Relaxed crystal structures

Na3AsS3 (Pm-3m), relaxed in r2SCAN+rVV10:
{"group": "Pm-3m", "cell": {"a": 5.351}, "sites": [["S", "3c", 0, 0.5, 0.5], ["As", "1b", 0.5, 0.5, 0.5], ["Na", "3d", 0.5, 0, 0]]}

Sr3PF3 (Pm-3m), relaxed in r2SCAN+rVV10:
{"group": "Pm-3m", "cell": {"a": 5.602}, "sites": [["Sr", "3c", 0, 0.5, 0.5], ["P", "1b", 0.5, 0.5, 0.5], ["F", "3d", 0.5, 0, 0]]}

Y3O3N (Pm-3m), relaxed in r2SCAN:
{"group": "Pm-3m", "cell": {"a": 4.712}, "sites": [["Y", "3c", 0, 0.5, 0.5], ["N", "1b", 0.5, 0.5, 0.5], ["O", "3d", 0.5, 0, 0]]}
